Relaxed surfaces of GaSi4As (P63mc)

Miller indices refer to the conventional cell with roughly a = 3.9 Å, c = 19.1 Å. A slab's termination, or an adsorbate's site, needn't be the most stable one. Unless it was free, the lattice is the bulk crystal's, which may come from another functional.

A (10-11) slab (8 As, 8 Ga and 32 Si atoms), relaxed in r2SCAN+rVV10 with the first 19 atoms held:
48
Lattice="3.8819 0 0 1.9409 19.4458 0 0 0 27.1962" pbc="T T F"
Si 1.941 5.224 11.516
Ga 1.941 18.272 11.531
Si 3.882 1.206 11.948
As 1.941 7.549 11.924
Si 3.882 14.85 12.068
As 3.882 17.175 12.476
Si 1.941 11.59 12.633
Si 1.941 13.91 13.04
Si 1.941 1.77 13.185
Ga 3.882 8.259 13.186
Si 1.941 4.091 13.592
Si 3.882 10.638 13.604
Si 3.882 4.643 14.827
Ga 3.882 17.691 14.842
As 3.882 6.968 15.235
Si 1.941 0.625 15.259
Si 1.941 14.269 15.379
As 1.941 16.594 15.787
Si 3.882 11.009 15.944
Si 1.941 4.447 7.561
Si 3.882 5.637 8.22
As 3.882 8.032 8.219
Ga 3.882 19.233 8.436
Si 1.941 15.451 8.478
Si 1.941 2.232 8.628
As 1.941 17.879 9.034
Ga 1.941 8.58 9.652
Si 3.882 14.689 9.672
Si 3.882 12.354 9.862
Si 3.882 2.4 9.964
Si 1.941 11.088 10.244
Si 3.882 4.68 10.36
Si 3.882 1.203 16.434
Si 3.882 13.332 16.36
Ga 1.941 7.561 16.606
Si 3.882 3.494 16.831
Si 1.941 10.021 16.907
Si 1.941 3.723 18.111
Ga 1.941 17.1 18.276
Si 3.882 0.207 18.599
Si 3.882 13.923 18.701
As 1.941 6.097 18.76
Si 1.941 1.456 19.089
Si 1.941 12.699 19.146
Si 1.941 10.367 19.251
Ga 3.882 7.388 19.428
As 3.882 16.168 19.442
Si 3.882 9.552 20.357

A (10-10) slab (8 As, 8 Ga and 32 Si atoms), relaxed in r2SCAN+rVV10:
48
Lattice="3.8819 0 0 0 19.1531 0 0 0 27.3872" pbc="T T F"
Si 0 2.398 6.464
Ga 0 0.189 7.205
Si 1.941 3.104 7.512
Si 1.941 15.751 7.789
As 1.941 18.158 7.987
As 0 8.385 8.849
Si 1.941 4.851 8.966
Si 0 15.195 9.036
Si 0 6.101 9.527
Si 0 12.913 9.59
Ga 1.941 9.219 10.114
Ga 1.941 0.246 10.187
Si 1.941 11.755 10.16
Si 1.941 2.756 10.404
Si 0 16.039 11.245
As 0 18.452 11.371
Si 0 3.261 11.682
Si 0 5.577 11.799
Si 1.941 15.206 12.298
Si 1.941 12.814 12.363
As 1.941 8.674 12.555
Si 1.941 6.344 12.85
Si 0 12.025 13.502
Ga 0 9.623 13.642
Ga 0 0.047 13.745
Si 0 2.449 13.885
Si 1.941 15.921 14.537
As 1.941 18.25 14.832
Si 1.941 3.238 15.024
Si 1.941 5.629 15.089
Si 0 15.154 15.588
Si 0 12.837 15.706
As 0 8.875 16.016
Si 0 6.463 16.142
Si 1.941 12.332 16.983
Si 1.941 2.179 17.227
Ga 1.941 9.823 17.2
Ga 1.941 18.796 17.273
Si 0 3.336 17.797
Si 0 15.678 17.86
Si 0 5.619 18.351
Si 1.941 14.428 18.422
As 0 17.961 18.538
As 1.941 8.581 19.4
Si 1.941 6.175 19.599
Si 1.941 12.681 19.875
Ga 0 9.766 20.182
Si 0 11.975 20.923

A (10-11) slab (16 As, 16 Ga and 64 Si atoms), relaxed in r2SCAN+rVV10 with the first 38 atoms held:
96
Lattice="7.7637 0 0 1.9409 19.4458 0 0 0 27.578" pbc="T T F"
As 1.941 17.757 11.226
As 5.823 17.757 11.226
Si 3.882 12.171 11.384
Si 7.764 12.171 11.384
Si 3.882 14.492 11.791
Si 7.764 14.492 11.791
Si 3.882 2.351 11.936
Si 7.764 2.351 11.936
Ga 1.941 8.84 11.937
Ga 5.823 8.84 11.937
Si 3.882 4.672 12.343
Si 7.764 4.672 12.343
Si 1.941 11.219 12.354
Si 5.823 11.219 12.354
Si 1.941 5.224 13.578
Si 5.823 5.224 13.578
Ga 1.941 18.272 13.592
Ga 5.823 18.272 13.592
Si 3.882 1.206 14.01
Si 7.764 1.206 14.01
As 1.941 7.549 13.986
As 5.823 7.549 13.986
Si 3.882 14.85 14.129
Si 7.764 14.85 14.129
As 3.882 17.175 14.538
As 7.764 17.175 14.538
Si 1.941 11.59 14.695
Si 5.823 11.59 14.695
Si 1.941 13.91 15.102
Si 5.823 13.91 15.102
Si 1.941 1.77 15.247
Si 5.823 1.77 15.247
Ga 3.882 8.259 15.248
Ga 7.764 8.259 15.248
Si 1.941 4.091 15.654
Si 5.823 4.091 15.654
Si 3.882 10.638 15.666
Si 7.764 10.638 15.666
Si 3.846 15.942 7.144
Si 3.937 2.542 7.257
Si 7.713 2.524 7.34
Ga 0.058 0.225 7.522
Ga 3.822 0.242 7.515
As 7.768 18.309 7.719
Si 1.947 12.738 7.753
As 3.883 18.246 7.83
Si 7.816 16.035 8.029
Si 5.692 15.2 8.447
Si 1.962 2.9 8.502
Si 2.084 15 8.466
Si 5.803 3.041 8.631
Si 5.823 5.41 8.744
Si 5.835 12.916 8.666
Ga 4.6 9.632 8.984
Ga 7.055 9.636 8.98
Si 3.771 11.888 9.005
Si 7.896 11.89 9.01
Si 1.947 4.959 9.513
Si 4.029 5.748 10.234
Si 7.624 5.747 10.229
Ga 3.88 18.866 10.235
Ga 7.766 18.875 10.257
As 7.812 8.079 10.645
Si 1.94 1.835 10.691
Si 5.822 1.834 10.668
As 3.837 8.078 10.652
Si 1.936 15.43 10.806
Si 5.822 15.427 10.834
Si 3.885 4.632 16.889
Si 7.762 4.694 16.852
Ga 3.849 17.564 16.984
Ga 7.795 17.565 16.982
Si 2.008 0.557 17.307
Si 5.738 0.557 17.306
As 3.931 6.953 17.254
As 7.73 6.989 17.398
Si 1.94 14.443 17.436
Si 5.832 14.498 17.448
Si 3.904 13.297 17.912
Si 7.753 13.288 17.936
Si 4.035 10.992 18.039
Si 7.634 10.974 18.034
Si 7.754 1.424 18.073
As 1.94 16.651 18.197
As 5.824 16.717 18.178
Si 1.959 10.018 18.385
Ga 2.015 7.636 18.544
Ga 5.755 7.801 18.639
Si 3.873 0.89 18.728
Si 3.862 3.197 18.856
Si 7.757 3.617 18.986
Si 5.829 10.149 19.341
Si 2.091 4.369 19.743
Si 5.638 4.389 19.692
As 2.612 6.391 20.709
As 5.129 6.36 20.723

A (0001) slab (4 As, 4 Ga and 16 Si atoms), relaxed in r2SCAN+rVV10 with the first 12 atoms held:
24
Lattice="3.8819 0 0 0 6.7236 0 0 0 33.0931" pbc="T T F"
Si 1.941 1.121 12.511
Si 0 4.482 12.511
Si 0 2.241 13.269
Si 1.941 5.603 13.269
As 0 2.241 15.629
As 1.941 5.603 15.629
Ga 0 0 16.547
Ga 1.941 3.362 16.547
Si 0 0 18.962
Si 1.941 3.362 18.962
Si 0 2.241 19.732
Si 1.941 5.603 19.732
Ga 0 4.603 7.646
Si 1.941 3.4 9.297
Si 0 6.679 9.31
Si 1.941 1.098 10.063
Si 0 4.498 10.238
Si 0 2.234 22.094
Si 1.941 5.603 22.078
Si 1.941 1.105 22.91
Si 0 4.49 22.87
As 1.941 0.879 25.255
Ga 1.941 3.251 25.307
As 0 4.714 25.252

A (10-12) slab (16 As, 16 Ga and 64 Si atoms), relaxed in r2SCAN+rVV10 with the first 34 atoms held:
96
Lattice="7.7637 0 0 0 20.2989 0 0 0 25.8477" pbc="T T F"
Si 0 0.042 11.221
Si 3.882 0.042 11.221
Si 1.941 10.191 11.221
Si 5.823 10.191 11.221
Si 0 13.511 11.199
Si 3.882 13.511 11.199
As 1.941 16.825 11.175
As 5.823 16.825 11.175
Si 1.941 4.077 11.45
Si 5.823 4.077 11.45
As 1.941 6.304 12.232
As 5.823 6.304 12.232
Si 1.941 0.397 12.534
Si 5.823 0.397 12.534
Si 1.941 2.62 13.314
Si 5.823 2.62 13.314
Ga 0 6.798 13.593
Ga 3.882 6.798 13.593
Si 1.941 10.175 13.591
Si 5.823 10.175 13.591
Si 0 13.484 13.565
Si 3.882 13.484 13.565
Ga 1.941 16.948 13.593
Ga 5.823 16.948 13.593
As 0 15.711 14.347
As 3.882 15.711 14.347
Si 0 9.077 14.393
Si 3.882 9.077 14.393
Si 1.941 12.398 14.371
Si 5.823 12.398 14.371
Si 1.941 19.227 14.393
Si 5.823 19.227 14.393
Si 0 2.963 14.622
Si 3.882 2.963 14.622
Si 5.82 3.965 6.918
Si 5.825 12.598 7.024
Si 3.95 15.871 6.987
Si 7.698 15.87 6.987
Ga 1.941 19.544 7.5
Ga 5.823 19.643 7.536
Si 1.939 3.963 7.663
Ga 0.705 9.298 7.667
Ga 3.183 9.295 7.671
Si 1.942 15.016 7.89
As 3.913 18.167 7.871
As 7.733 18.167 7.871
Si 1.944 12.722 7.965
Si 5.824 14.79 8.003
Si 5.823 1.717 8.069
Si 3.987 11.551 8.09
Si 7.664 11.553 8.091
Si 1.941 1.612 8.155
Si 4.002 4.929 8.193
Si 7.64 4.929 8.19
As 3.924 7.274 8.879
As 7.715 7.277 8.864
Si 3.913 1.579 9.46
Si 7.733 1.58 9.461
Si 0.007 3.771 10.22
Si 3.875 3.768 10.222
Ga 1.932 7.836 10.317
Ga 5.826 7.878 10.341
Si 1.941 14.547 10.315
Si 5.823 14.596 10.355
Ga 0.001 18.079 10.386
Ga 3.881 18.079 10.386
Si 3.888 11.292 10.456
Si 7.758 11.292 10.458
As 3.873 5.175 15.407
As 0.005 5.146 15.538
Si 3.882 19.53 15.614
Si -0.001 19.647 15.665
Si 3.877 1.409 16.314
Si 0.003 1.555 16.469
Si 0.007 9 16.795
Si 3.872 9.042 16.8
Si 1.941 12.559 16.776
Si 5.821 12.555 16.777
Ga 3.88 15.758 16.872
Ga 7.762 15.784 16.87
Ga 2.017 5.361 16.977
Ga 5.745 5.362 16.956
Si 5.804 7.823 17.234
Si 0.002 11.328 17.154
Si 3.878 11.35 17.235
Si 1.957 7.819 17.3
Si 3.878 18.227 17.616
Si 0 18.268 17.624
Si 2.025 1.599 17.696
Si 5.739 1.597 17.685
As 1.933 14.663 17.873
As 5.828 14.66 17.872
Si 1.956 19.472 18.221
Si 5.803 19.469 18.191
As 2.62 3.678 18.84
As 5.152 3.682 18.829

A (10-12) slab (16 As, 16 Ga and 64 Si atoms), relaxed in r2SCAN+rVV10 with the first 34 atoms held:
96
Lattice="7.7637 0 0 0 20.2989 0 0 0 25.8477" pbc="T T F"
Si 0 0.042 11.221
Si 3.882 0.042 11.221
Si 1.941 10.191 11.221
Si 5.823 10.191 11.221
Si 0 13.511 11.199
Si 3.882 13.511 11.199
As 1.941 16.825 11.175
As 5.823 16.825 11.175
Si 1.941 4.077 11.45
Si 5.823 4.077 11.45
As 1.941 6.304 12.232
As 5.823 6.304 12.232
Si 1.941 0.397 12.534
Si 5.823 0.397 12.534
Si 1.941 2.62 13.314
Si 5.823 2.62 13.314
Ga 0 6.798 13.593
Ga 3.882 6.798 13.593
Si 1.941 10.175 13.591
Si 5.823 10.175 13.591
Si 0 13.484 13.565
Si 3.882 13.484 13.565
Ga 1.941 16.948 13.593
Ga 5.823 16.948 13.593
As 0 15.711 14.347
As 3.882 15.711 14.347
Si 0 9.077 14.393
Si 3.882 9.077 14.393
Si 1.941 12.398 14.371
Si 5.823 12.398 14.371
Si 1.941 19.227 14.393
Si 5.823 19.227 14.393
Si 0 2.963 14.622
Si 3.882 2.963 14.622
Si 5.822 3.982 6.966
Si 3.939 15.882 7.027
Si 7.708 15.881 7.034
Si 5.824 12.583 7.05
Si 1.941 3.962 7.312
Ga 1.942 19.587 7.501
Ga 5.823 19.645 7.532
Ga 0.705 9.26 7.674
Ga 3.183 9.257 7.677
Si 1.943 12.686 7.94
Si 1.943 14.986 7.912
As 3.902 18.178 7.877
As 7.745 18.178 7.878
Si 5.822 14.787 8.001
Si 1.941 1.655 8.123
Si 5.823 1.719 8.066
Si 3.981 11.521 8.085
Si 7.668 11.522 8.086
Si 3.945 4.887 8.18
Si 7.699 4.888 8.177
As 3.922 7.242 8.877
As 7.719 7.245 8.863
Si 3.902 1.574 9.454
Si 7.744 1.576 9.454
Si 0.003 3.765 10.221
Si 3.879 3.762 10.223
Ga 1.933 7.833 10.31
Ga 5.827 7.872 10.329
Si 1.941 14.557 10.331
Si 5.823 14.601 10.358
Ga 0.001 18.079 10.391
Ga 3.881 18.079 10.39
Si 3.885 11.293 10.456
Si 7.761 11.294 10.457
As 3.874 5.176 15.412
As 0.005 5.146 15.543
Si 3.883 19.526 15.615
Si 7.763 19.644 15.666
Si 3.878 1.406 16.311
Si 0 1.552 16.467
Si 0.008 8.988 16.796
Si 3.872 9.027 16.797
Si 1.939 12.556 16.774
Si 5.824 12.556 16.773
Ga 0.002 15.791 16.876
Ga 3.882 15.764 16.878
Ga 2.017 5.348 16.986
Ga 5.745 5.344 16.968
Si -0.001 11.316 17.153
Si 3.881 11.339 17.202
Si 1.956 7.804 17.325
Si 5.805 7.805 17.25
Si 3.881 18.231 17.616
Si 0.006 18.271 17.625
Si 2.024 1.584 17.694
Si 5.737 1.582 17.689
As 1.935 14.656 17.872
As 5.83 14.658 17.87
Si 5.809 19.455 18.229
Si 1.961 19.459 18.258
As 2.618 3.664 18.844
As 5.148 3.667 18.838

A (11-20) slab (12 As, 12 Ga and 48 Si atoms), relaxed in r2SCAN+rVV10:
72
Lattice="6.7236 0 0 0 19.1531 0 0 0 23.6447" pbc="T T F"
As 0.908 8.579 6.596
As 5.815 18.156 6.596
Si 5.443 5.621 6.782
Si 1.281 15.197 6.782
Si 3.359 2.392 6.94
Si 3.365 11.969 6.94
Ga 3.844 0.124 7.43
Ga 2.879 9.701 7.43
Si 5.322 3.415 7.521
Si 0.775 6.447 7.464
Si 1.402 12.992 7.521
Si 5.949 16.024 7.464
Ga 6.7 9.474 8.754
Ga 0.024 19.051 8.754
Si 0.08 2.32 8.9
Si 2.29 3.13 8.917
Si 4.505 6.248 8.867
As 4.436 8.601 8.915
Si 6.644 11.896 8.9
Si 4.433 12.707 8.917
Si 2.219 15.824 8.867
As 2.288 18.178 8.915
Si 2.278 5.481 8.95
Si 4.445 15.058 8.95
Si 5.622 3.131 10.831
Si 5.602 5.495 10.818
As 1.084 8.611 10.781
Si 1.102 12.708 10.831
Si 1.122 15.071 10.818
As 5.64 18.187 10.781
Si 3.385 2.372 10.868
Si 1.116 6.248 10.88
Ga 3.341 9.53 10.901
Si 3.339 11.948 10.868
Si 5.607 15.825 10.88
Ga 3.382 19.106 10.901
Ga 6.703 9.53 12.743
Ga 0.021 19.106 12.743
Si 0.023 2.372 12.777
Si 2.26 3.131 12.814
Si 2.24 5.495 12.827
Si 4.478 6.248 12.765
Si 6.701 11.948 12.777
Si 4.464 12.708 12.814
Si 4.484 15.071 12.827
Si 2.245 15.825 12.765
As 4.446 8.611 12.864
As 2.278 18.187 12.864
Si 3.442 2.32 14.744
Si 5.652 3.13 14.728
Si 5.64 5.481 14.694
As 1.074 8.601 14.729
Si 3.282 11.896 14.744
Si 1.072 12.707 14.728
Si 1.084 15.058 14.694
As 5.65 18.178 14.729
Si 1.143 6.248 14.778
Si 5.581 15.824 14.778
Ga 3.338 9.474 14.891
Ga 3.386 19.051 14.891
Si 1.96 3.415 16.123
Si 4.764 12.992 16.123
Ga 0.482 0.124 16.215
Si 4.136 6.447 16.18
Ga 6.241 9.701 16.215
Si 2.587 16.024 16.18
Si 6.721 2.392 16.705
Si 0.003 11.969 16.705
Si 2.081 5.621 16.862
Si 4.642 15.197 16.862
As 4.27 8.579 17.048
As 2.453 18.156 17.048

A (11-21) slab (12 As, 12 Ga and 48 Si atoms), relaxed in r2SCAN+rVV10 with the first 28 atoms held:
72
Lattice="6.7236 0 0 3.3618 19.2511 0 0 0 25.2887" pbc="T T F"
Si 3.362 11.333 10.517
Si 7.844 12.099 10.595
Si 7.844 14.443 10.832
Si 5.603 15.196 10.908
As 5.603 17.545 11.146
Ga 3.362 18.457 11.239
Si 6.724 1.609 11.482
Si 2.241 2.375 11.56
Si 2.241 4.719 11.798
Si 4.482 5.473 11.874
As 4.482 7.821 12.112
Ga 6.724 8.734 12.204
Si 6.724 11.137 12.448
Si 4.482 11.903 12.526
Si 4.482 14.247 12.763
Si 8.965 15.001 12.84
As 8.965 17.349 13.077
Ga 6.724 18.261 13.17
Si 3.362 1.414 13.414
Si 5.603 2.18 13.491
Si 5.603 4.523 13.729
Si 1.121 5.277 13.805
As 7.844 7.626 14.043
Ga 3.362 8.538 14.135
Si 3.362 10.941 14.379
Si 7.844 11.707 14.457
Si 7.844 14.051 14.694
Si 5.603 14.805 14.771
As 5.927 17.779 6.949
Si 7.673 13.995 7.162
Si 6.811 1.944 7.627
Si 5.976 15.525 7.587
Si 2.138 5.288 7.784
Ga 3.918 18.844 7.841
As 4.345 8.343 7.912
Si 2.012 2.999 8.296
Si 4.204 6.093 8.517
Ga 6.483 9.397 8.531
Si 6.858 11.888 8.45
Si 4.336 14.67 8.943
Si 8.804 15.272 8.9
Si 4.69 12.416 9.006
As 8.969 17.643 9.138
Ga 6.724 18.595 9.202
Si 3.462 1.75 9.562
Si 5.668 2.568 9.608
Si 5.678 4.922 9.874
Si 1.175 5.719 9.902
As 7.848 8.099 10.117
Ga 3.425 8.929 10.187
As 5.576 17.139 15.023
Si 6.779 1.106 15.331
Ga 3.252 17.892 15.302
Si 2.263 1.963 15.432
Si 2.299 4.32 15.636
Si 4.527 5.111 15.78
As 4.484 7.489 16.026
Ga 6.78 8.393 16.191
Si 4.597 11.664 16.282
Si 6.814 10.859 16.372
Si 9.061 14.402 16.648
Si 4.64 13.943 16.734
Ga 7.155 17.98 16.663
Si 5.311 2.09 16.799
Si 7.498 5.118 17.19
Si 3.366 0.998 17.285
As 9.065 16.719 17.363
Ga 2.815 8.372 17.555
Si 2.991 10.773 17.677
Si 8.095 12.367 17.714
Si 5.446 4.216 17.766
As 7.589 7.172 18.259

A (11-21) slab (12 As, 12 Ga and 48 Si atoms), relaxed in r2SCAN+rVV10 with the first 28 atoms held:
72
Lattice="6.7236 0 0 3.3618 19.2511 0 0 0 25.2887" pbc="T T F"
Si 3.362 11.333 10.517
Si 7.844 12.099 10.595
Si 7.844 14.443 10.832
Si 5.603 15.196 10.908
As 5.603 17.545 11.146
Ga 3.362 18.457 11.239
Si 6.724 1.609 11.482
Si 2.241 2.375 11.56
Si 2.241 4.719 11.798
Si 4.482 5.473 11.874
As 4.482 7.821 12.112
Ga 6.724 8.734 12.204
Si 6.724 11.137 12.448
Si 4.482 11.903 12.526
Si 4.482 14.247 12.763
Si 8.965 15.001 12.84
As 8.965 17.349 13.077
Ga 6.724 18.261 13.17
Si 3.362 1.414 13.414
Si 5.603 2.18 13.491
Si 5.603 4.523 13.729
Si 1.121 5.277 13.805
As 7.844 7.626 14.043
Ga 3.362 8.538 14.135
Si 3.362 10.941 14.379
Si 7.844 11.707 14.457
Si 7.844 14.051 14.694
Si 5.603 14.805 14.771
As 5.924 17.776 6.955
Si 7.664 13.99 7.177
Si 6.813 1.945 7.633
Si 5.972 15.523 7.603
Si 2.137 5.292 7.789
Ga 3.917 18.844 7.843
As 4.344 8.351 7.917
Si 2.014 3.002 8.295
Si 4.203 6.104 8.519
Ga 6.49 9.412 8.517
Si 6.833 11.901 8.468
Si 4.621 12.382 8.91
Si 8.81 15.272 8.904
Si 4.334 14.646 8.952
As 8.968 17.644 9.141
Ga 6.724 18.596 9.2
Si 3.46 1.75 9.563
Si 5.665 2.569 9.61
Si 5.676 4.924 9.874
Si 1.17 5.722 9.905
As 7.84 8.1 10.114
Ga 3.415 8.931 10.19
As 5.569 17.141 15.038
Si 6.775 1.104 15.334
Ga 3.237 17.887 15.308
Si 2.262 1.96 15.431
Si 2.298 4.319 15.637
Si 4.528 5.111 15.783
As 4.48 7.492 16.033
Ga 6.779 8.391 16.188
Si 4.626 11.567 16.312
Si 6.873 10.858 16.392
Si 4.442 13.84 16.515
Si 8.921 14.363 16.736
Ga 7.157 17.986 16.671
Si 5.311 2.092 16.804
Si 7.497 5.114 17.192
Si 3.363 1.002 17.291
As 9.053 16.712 17.381
Ga 2.806 8.373 17.564
Si 2.876 10.802 17.608
Si 5.445 4.216 17.772
Si 7.968 12.365 17.947
As 7.58 7.168 18.259

A (21-30) slab (18 As, 18 Ga and 72 Si atoms), relaxed in r2SCAN+rVV10:
108
Lattice="10.2705 0 0 0 19.1531 0 0 0 25.3758" pbc="T T F"
Si 0.065 2.356 7.085
As 2.459 18.128 7.11
Si 2.085 5.635 7.227
As 4.267 8.597 7.455
Ga 0.357 0.066 7.552
Si 4.56 15.185 7.702
Si 6.447 2.513 8.005
Si 1.867 3.451 7.96
Si 2.412 15.997 8.005
Si 3.979 6.465 8.258
Si 6.608 11.952 8.263
Si 8.582 15.651 8.32
Si 8.661 3.098 8.525
Si 4.584 12.994 8.46
As 8.765 18.058 8.528
Ga 6.783 0.264 8.592
As 0.54 8.701 8.735
Ga 6.028 9.692 8.664
Si 0.516 15.139 9.033
Si 8.986 5.283 9.149
Si 0.79 6.376 9.083
Ga 2.78 9.386 9.367
Ga 2.972 19.065 9.379
Si 2.888 11.838 9.532
Si 3.056 2.322 9.55
Si 0.832 12.911 9.595
Si 5.23 3.117 9.938
Si 5.186 15.826 9.899
As 5.169 18.196 9.929
Si 5.156 5.464 9.996
Si 7.396 15.112 10.302
As 7.363 8.609 10.367
Si 7.296 12.765 10.374
Si 7.317 6.26 10.462
Si 9.52 2.447 10.721
Ga 9.632 9.481 10.688
Ga 9.483 19.109 10.682
Si 9.438 11.888 10.807
Si 1.477 15.856 11.14
As 1.47 18.228 11.121
Si 1.474 3.174 11.152
Si 1.462 5.536 11.212
As 3.665 8.626 11.558
Si 3.687 12.728 11.647
Si 3.686 15.097 11.571
Si 3.67 6.268 11.675
Si 5.884 2.371 12.074
Ga 5.876 9.534 12.087
Si 5.895 11.961 12.089
Ga 5.86 19.105 12.095
Si 8.056 15.843 12.433
Si 8.068 3.152 12.49
As 8.086 18.212 12.486
Si 8.079 5.503 12.567
Si 10.261 15.08 12.809
Si 0.014 6.266 12.942
As 10.254 8.636 12.89
Si 0.001 12.728 12.886
Si 2.175 2.384 13.287
Ga 2.21 9.529 13.281
Si 2.185 11.948 13.301
Ga 2.194 19.111 13.289
Si 4.382 3.152 13.729
Si 4.399 15.845 13.701
Si 4.384 5.521 13.805
As 4.405 18.202 13.818
Si 6.593 6.279 14.236
Si 6.596 12.75 14.223
Si 6.607 15.113 14.163
As 6.6 8.652 14.254
Si 8.902 2.311 14.568
Ga 8.857 9.533 14.694
Si 8.82 12.024 14.655
Ga 8.708 19.057 14.688
Si 0.753 15.837 14.914
Si 0.774 3.189 15.002
As 0.707 18.185 15.009
Si 0.673 5.535 15.074
As 2.901 8.62 15.447
Si 2.84 12.694 15.437
Si 2.914 15.041 15.38
Si 2.884 6.25 15.477
Si 5.181 2.261 15.844
Si 7.238 3.334 15.78
Si 5.013 11.899 15.825
Ga 5.098 9.489 15.997
Ga 5.289 18.963 16.009
Si 9.354 14.86 16.227
Si 7.554 5.562 16.343
Si 7.28 15.952 16.293
As 7.53 18.278 16.641
Ga 2.042 0.115 16.712
As 9.575 8.481 16.848
Ga 1.286 9.841 16.784
Si 3.486 3.418 16.916
Si 9.679 12.675 16.851
Si 1.461 2.376 17.112
Si 9.758 6.075 17.056
Si 4.09 16.041 17.117
Si 5.657 6.42 17.371
Si 1.622 12.09 17.371
Si 6.202 13.027 17.416
Si 3.51 5.608 17.674
Ga 7.713 9.643 17.824
As 3.802 18.174 17.921
Si 5.985 15.212 18.149
As 5.611 8.551 18.266
Si 8.004 11.933 18.291

A (10-13) slab (16 As, 16 Ga and 64 Si atoms), relaxed in r2SCAN+rVV10 with the first 40 atoms held:
96
Lattice="7.7637 0 0 1.9409 21.6461 0 0 0 25.8384" pbc="T T F"
Si 1.941 13.515 10.896
Si 5.823 13.515 10.896
Si 3.882 20.8 10.933
Si 7.764 20.8 10.933
Si 1.941 9.035 11.07
Si 5.823 9.035 11.07
Ga 3.882 16.937 11.432
Ga 7.764 16.937 11.432
As 1.941 5.042 11.5
As 5.823 5.042 11.5
Si 3.882 12.322 11.535
Si 7.764 12.322 11.535
Si 1.941 1.238 12.031
Si 5.823 1.238 12.031
As 1.941 15.604 11.996
As 5.823 15.604 11.996
Si 3.882 19.074 12.557
Si 7.764 19.074 12.557
Ga 3.882 5.331 12.919
Ga 7.764 5.331 12.919
Si 3.882 1.387 13.375
Si 7.764 1.387 13.375
Si 1.941 8.672 13.412
Si 5.823 8.672 13.412
Si 3.882 11.949 13.871
Si 7.764 11.949 13.871
Si 1.941 19.234 13.908
Si 5.823 19.234 13.908
Si 3.882 7.468 14.045
Si 7.764 7.468 14.045
Ga 1.941 15.371 14.407
Ga 5.823 15.371 14.407
As 3.882 3.475 14.475
As 7.764 3.475 14.475
Si 1.941 10.756 14.51
Si 5.823 10.756 14.51
As 3.882 14.037 14.971
As 7.764 14.037 14.971
Si 1.941 21.318 15.005
Si 5.823 21.318 15.005
Si 1.927 11.836 7.187
Si 5.773 11.841 7.223
Si 7.048 4.477 7.262
Si 7.745 14.981 7.522
Ga 7.708 8.617 7.673
Si 4.51 0.737 7.88
Si 4.83 4.699 8.135
Si 7.738 10.915 8.202
Si 3.862 14.879 8.223
As 3.983 6.829 8.256
Si 3.842 11.187 8.344
Si 6.761 0.844 8.517
As 7.809 6.422 8.514
Si 1.822 13.813 8.514
Si 5.906 13.825 8.52
Ga 1.828 18.414 8.813
As 7.71 16.985 8.895
As 3.865 17.129 8.881
Ga 5.865 18.497 8.854
Si 7.676 2.925 8.986
Si 3.932 2.746 9.055
Si 1.93 20.661 9.587
Si 5.855 20.776 9.564
Ga 2.113 6.869 9.876
Ga 5.823 6.93 9.922
Si 1.911 2.939 10.33
Si 5.821 2.946 10.462
Si 3.88 10.21 10.454
Si 7.762 10.225 10.467
Si 5.839 17.449 15.526
Si 1.946 17.567 15.518
Ga 5.833 3.657 15.917
Ga 1.93 3.816 15.96
Si 3.769 7.03 16.4
Si 7.883 7.018 16.412
Si 3.891 21.535 16.354
Si 7.737 21.473 16.373
Si 5.822 5.972 16.505
Si 1.941 10.466 16.885
Si 5.821 10.561 16.904
Si 3.87 17.594 16.883
Si 7.769 17.736 16.88
Si 3.901 9.25 17.024
Si 7.744 9.247 16.99
Si 1.95 5.833 17.334
Si 4.862 19.652 17.377
Ga 3.818 13.557 17.455
Ga 7.817 13.575 17.46
As 1.606 1.89 17.657
As 6.169 1.882 17.654
Ga 3.883 1.875 17.849
Si 8.608 15.81 17.941
Si 7.107 19.781 17.915
Si 3.085 15.764 18.124
As 1.931 12.27 18.325
As 5.821 12.452 18.304

A (11-22) slab (12 As, 12 Ga and 48 Si atoms), relaxed in r2SCAN+rVV10 with the first 28 atoms held:
72
Lattice="6.7236 0 0 0 19.5425 0 0 0 25.3535" pbc="T T F"
Si 2.241 4.649 10.775
Si 1.121 14.42 10.775
Si 4.482 5.391 10.925
Si 5.603 15.162 10.925
As 4.482 7.705 11.394
As 5.603 17.476 11.394
Ga 0 8.603 11.576
Ga 3.362 18.375 11.576
Si 3.362 1.2 12.056
Si 0 10.971 12.056
Si 5.603 1.954 12.209
Si 4.482 11.725 12.209
Si 5.603 4.263 12.677
Si 4.482 14.034 12.677
Si 1.121 5.006 12.827
Si 2.241 14.777 12.827
As 1.121 7.319 13.296
As 2.241 17.09 13.296
Ga 3.362 8.218 13.478
Ga 0 17.989 13.478
Si 0 0.814 13.958
Si 3.362 10.585 13.958
Si 2.241 1.569 14.111
Si 1.121 11.34 14.111
Si 2.241 3.878 14.579
Si 1.121 13.649 14.579
Si 4.482 4.62 14.73
Si 5.603 14.391 14.73
Si 2.447 4.54 7.112
As 4.193 8.345 7.248
As 5.861 18.329 7.321
Si 4.124 6.04 7.679
Ga 3.696 19.337 7.993
Si 0.046 11.675 8.139
Si 3.288 2.309 8.199
Ga 6.223 9.326 8.195
Si 6.221 16.151 8.161
Si 5.456 2.794 8.777
Si 4.368 14.863 8.827
Si 5.767 5.05 8.937
Si 1.294 5.671 8.935
Si 4.789 12.558 8.868
Si 1.914 15.617 8.873
As 1.14 8.006 9.414
As 2.269 17.916 9.426
Ga 3.385 8.957 9.557
Ga 6.714 18.775 9.616
Si 3.301 11.327 10.139
Si 0.043 1.555 10.195
Si 2.266 2.354 10.335
Si 1.062 12.104 10.269
As 4.494 6.925 15.271
As 5.609 16.735 15.28
Ga 0.117 7.616 15.554
Ga 3.279 17.566 15.555
Si 6.662 10.043 15.78
Si 3.185 0.481 15.936
Si 5.449 1.146 15.966
Si 4.485 10.935 15.976
Si 5.861 3.378 16.066
Si 4.694 13.198 16.56
Si 1.261 3.974 16.695
Si 2.218 13.954 16.698
Ga 0.558 17.408 16.942
Ga 2.859 7.679 16.951
Si 0.519 0.304 17.146
Si 1.207 11.123 17.368
As 1.003 6.26 17.522
As 2.519 16.215 17.484
Si 2.148 1.815 17.694
Si 3.206 9.947 17.687
Si 0.283 13.134 18.007
